Relaxed structures from a DFT study of CH3CNC adsorbed on Ru(0001)

They can include metastable forms and reference structures, such as a clean host or a free molecule. Learned potentials proposed many of the starting structures, and made any amorphous part.

A slab (C3H3NRu64), relaxed in rev-vdW-DF2 with the first 32 atoms held:
71
Lattice="10.8425 0 0 -5.4212 9.3898 0 0 0 25" pbc="T T F"
Ru 0 1.565 6
Ru 2.711 1.565 6
Ru 5.421 1.565 6
Ru 8.132 1.565 6
Ru -1.355 3.912 6
Ru 1.355 3.912 6
Ru 4.066 3.912 6
Ru 6.777 3.912 6
Ru -2.711 6.26 6
Ru 0 6.26 6
Ru 2.711 6.26 6
Ru 5.421 6.26 6
Ru -4.066 8.607 6
Ru -1.355 8.607 6
Ru 1.355 8.607 6
Ru 4.066 8.607 6
Ru 1.355 0.783 8.138
Ru 4.066 0.783 8.138
Ru 6.777 0.783 8.138
Ru 9.487 0.783 8.138
Ru 0 3.13 8.138
Ru 2.711 3.13 8.138
Ru 5.421 3.13 8.138
Ru 8.132 3.13 8.138
Ru -1.355 5.477 8.138
Ru 1.355 5.477 8.138
Ru 4.066 5.477 8.138
Ru 6.777 5.477 8.138
Ru -2.711 7.825 8.138
Ru 0 7.825 8.138
Ru 2.711 7.825 8.138
Ru 5.421 7.825 8.138
Ru 5.431 1.554 10.245
Ru 1.361 3.902 10.249
Ru 0.009 1.563 10.268
Ru 2.711 1.567 10.277
Ru 8.126 1.558 10.276
Ru -1.339 3.906 10.271
Ru 4.065 3.908 10.276
Ru 6.796 3.915 10.27
Ru 0.008 6.246 10.272
Ru -2.712 6.254 10.263
Ru 2.713 6.25 10.277
Ru 5.426 6.257 10.279
Ru -4.059 8.604 10.268
Ru -1.336 8.591 10.26
Ru 1.357 8.613 10.277
Ru 4.073 8.604 10.265
Ru 1.359 0.778 12.337
Ru 9.464 0.779 12.335
Ru 0.031 3.122 12.332
Ru 8.184 3.149 12.33
Ru -1.359 5.467 12.324
Ru 1.342 5.475 12.323
Ru 6.812 5.498 12.328
Ru -2.707 7.816 12.331
Ru 0.013 7.763 12.331
Ru 5.429 7.837 12.326
Ru 2.699 7.851 12.328
Ru 3.97 0.701 12.36
Ru 6.828 0.754 12.435
Ru 2.736 3.107 12.433
Ru 5.462 3.213 12.364
Ru 4.064 5.526 12.363
C 5.333 1.501 13.574
C 4.023 3.38 14.063
N 5.051 2.518 14.425
H 3.688 5.522 14.508
C 3.847 4.534 15.018
H 2.923 4.395 15.603
H 4.714 4.633 15.689

A slab (C3H3NRu64), relaxed in rev-vdW-DF2 with the first 32 atoms held:
71
Lattice="10.8425 0 0 -5.4212 9.3898 0 0 0 25" pbc="T T F"
Ru 0 1.565 6
Ru 2.711 1.565 6
Ru 5.421 1.565 6
Ru 8.132 1.565 6
Ru -1.355 3.912 6
Ru 1.355 3.912 6
Ru 4.066 3.912 6
Ru 6.777 3.912 6
Ru -2.711 6.26 6
Ru 0 6.26 6
Ru 2.711 6.26 6
Ru 5.421 6.26 6
Ru -4.066 8.607 6
Ru -1.355 8.607 6
Ru 1.355 8.607 6
Ru 4.066 8.607 6
Ru 1.355 0.783 8.138
Ru 4.066 0.783 8.138
Ru 6.777 0.783 8.138
Ru 9.487 0.783 8.138
Ru 0 3.13 8.138
Ru 2.711 3.13 8.138
Ru 5.421 3.13 8.138
Ru 8.132 3.13 8.138
Ru -1.355 5.477 8.138
Ru 1.355 5.477 8.138
Ru 4.066 5.477 8.138
Ru 6.777 5.477 8.138
Ru -2.711 7.825 8.138
Ru 0 7.825 8.138
Ru 2.711 7.825 8.138
Ru 5.421 7.825 8.138
Ru 8.135 1.555 10.245
Ru 1.362 3.905 10.248
Ru 0.009 1.57 10.278
Ru 2.718 1.563 10.269
Ru 5.439 1.554 10.275
Ru -1.342 3.907 10.275
Ru 4.063 3.908 10.273
Ru 6.768 3.911 10.269
Ru 2.715 6.244 10.27
Ru -2.705 6.258 10.28
Ru 0.01 6.254 10.277
Ru 5.434 6.252 10.264
Ru -4.062 8.602 10.268
Ru -1.35 8.604 10.264
Ru 1.36 8.614 10.277
Ru 4.055 8.59 10.261
Ru 1.357 0.782 12.333
Ru 4.094 0.778 12.335
Ru 2.678 3.118 12.332
Ru 5.381 3.147 12.328
Ru 1.378 5.473 12.322
Ru 4.075 5.473 12.327
Ru 6.749 5.493 12.328
Ru -2.712 7.839 12.326
Ru 2.701 7.762 12.328
Ru 5.419 7.813 12.33
Ru 0.011 7.85 12.332
Ru 9.587 0.704 12.36
Ru 6.73 0.755 12.439
Ru -0.014 3.105 12.436
Ru 8.095 3.211 12.368
Ru -1.346 5.529 12.36
C 8.23 1.496 13.578
C -1.305 3.381 14.061
N 8.508 2.519 14.424
H -0.958 5.522 14.502
C -1.132 4.537 15.013
H -0.215 4.393 15.609
H -2.004 4.644 15.675

A slab (C3H3NRu64), relaxed in rev-vdW-DF2 with the first 32 atoms held:
71
Lattice="10.8425 0 0 -5.4212 9.3898 0 0 0 25" pbc="T T F"
Ru 0 1.565 6
Ru 2.711 1.565 6
Ru 5.421 1.565 6
Ru 8.132 1.565 6
Ru -1.355 3.912 6
Ru 1.355 3.912 6
Ru 4.066 3.912 6
Ru 6.777 3.912 6
Ru -2.711 6.26 6
Ru 0 6.26 6
Ru 2.711 6.26 6
Ru 5.421 6.26 6
Ru -4.066 8.607 6
Ru -1.355 8.607 6
Ru 1.355 8.607 6
Ru 4.066 8.607 6
Ru 1.355 0.783 8.138
Ru 4.066 0.783 8.138
Ru 6.777 0.783 8.138
Ru 9.487 0.783 8.138
Ru 0 3.13 8.138
Ru 2.711 3.13 8.138
Ru 5.421 3.13 8.138
Ru 8.132 3.13 8.138
Ru -1.355 5.477 8.138
Ru 1.355 5.477 8.138
Ru 4.066 5.477 8.138
Ru 6.777 5.477 8.138
Ru -2.711 7.825 8.138
Ru 0 7.825 8.138
Ru 2.711 7.825 8.138
Ru 5.421 7.825 8.138
Ru 1.361 3.901 10.243
Ru 0.01 1.568 10.275
Ru 2.713 1.565 10.275
Ru 5.426 1.561 10.268
Ru 8.139 1.562 10.265
Ru -1.351 3.908 10.255
Ru 4.074 3.914 10.257
Ru 6.785 3.905 10.272
Ru 0.012 6.241 10.269
Ru 2.713 6.245 10.267
Ru -2.712 6.258 10.273
Ru 5.434 6.259 10.271
Ru -4.059 8.592 10.272
Ru -1.349 8.602 10.272
Ru 1.361 8.603 10.264
Ru 4.072 8.603 10.271
Ru 1.356 0.738 12.332
Ru 4.07 0.786 12.336
Ru 6.778 0.781 12.328
Ru 9.486 0.784 12.337
Ru 5.399 3.126 12.332
Ru 8.158 3.128 12.333
Ru -1.38 5.495 12.328
Ru 4.101 5.496 12.329
Ru 6.776 5.462 12.331
Ru -2.697 7.819 12.331
Ru -0.019 7.84 12.325
Ru 2.734 7.844 12.325
Ru 5.415 7.819 12.33
Ru -0.074 3.08 12.411
Ru 2.788 3.083 12.404
Ru 1.358 5.559 12.435
C 1.361 3.685 13.633
C 1.342 5.643 14.495
N 1.354 4.371 14.822
H 0.453 7.376 15.372
H 2.218 7.366 15.399
C 1.33 6.722 15.516
H 1.313 6.296 16.53

A slab (C3H3NRu64), relaxed in rev-vdW-DF2 with the first 32 atoms held:
71
Lattice="10.8425 0 0 -5.4212 9.3898 0 0 0 25" pbc="T T F"
Ru 0 1.565 6
Ru 2.711 1.565 6
Ru 5.421 1.565 6
Ru 8.132 1.565 6
Ru -1.355 3.912 6
Ru 1.355 3.912 6
Ru 4.066 3.912 6
Ru 6.777 3.912 6
Ru -2.711 6.26 6
Ru 0 6.26 6
Ru 2.711 6.26 6
Ru 5.421 6.26 6
Ru -4.066 8.607 6
Ru -1.355 8.607 6
Ru 1.355 8.607 6
Ru 4.066 8.607 6
Ru 1.355 0.783 8.138
Ru 4.066 0.783 8.138
Ru 6.777 0.783 8.138
Ru 9.487 0.783 8.138
Ru 0 3.13 8.138
Ru 2.711 3.13 8.138
Ru 5.421 3.13 8.138
Ru 8.132 3.13 8.138
Ru -1.355 5.477 8.138
Ru 1.355 5.477 8.138
Ru 4.066 5.477 8.138
Ru 6.777 5.477 8.138
Ru -2.711 7.825 8.138
Ru 0 7.825 8.138
Ru 2.711 7.825 8.138
Ru 5.421 7.825 8.138
Ru 0.011 6.253 10.249
Ru -4.061 8.605 10.246
Ru 0.006 1.552 10.274
Ru 2.713 1.557 10.272
Ru 5.429 1.561 10.268
Ru 8.131 1.564 10.27
Ru -1.341 3.903 10.253
Ru 1.359 3.914 10.268
Ru 4.071 3.909 10.266
Ru 6.788 3.911 10.274
Ru -2.697 6.258 10.27
Ru 2.711 6.256 10.275
Ru 5.432 6.262 10.272
Ru -1.354 8.605 10.268
Ru 1.381 8.614 10.268
Ru 4.079 8.606 10.272
Ru 1.372 0.766 12.33
Ru 4.058 0.805 12.331
Ru 6.787 0.793 12.33
Ru 9.49 0.784 12.327
Ru -0.005 3.091 12.322
Ru 2.705 3.133 12.332
Ru 5.42 3.131 12.325
Ru 8.131 3.121 12.338
Ru 4.045 5.471 12.333
Ru 6.762 5.453 12.337
Ru 2.765 7.841 12.332
Ru 5.424 7.818 12.326
Ru 0.009 7.895 12.347
Ru -1.437 5.415 12.434
Ru 1.43 5.46 12.428
Ru -2.673 7.831 12.432
C 0.047 6.182 13.624
C -1.972 6.891 14.089
N -0.55 7.132 14.352
H 7.046 6.302 15.101
C -2.742 6.519 15.321
H -2.288 5.644 15.817
H -2.695 7.363 16.032
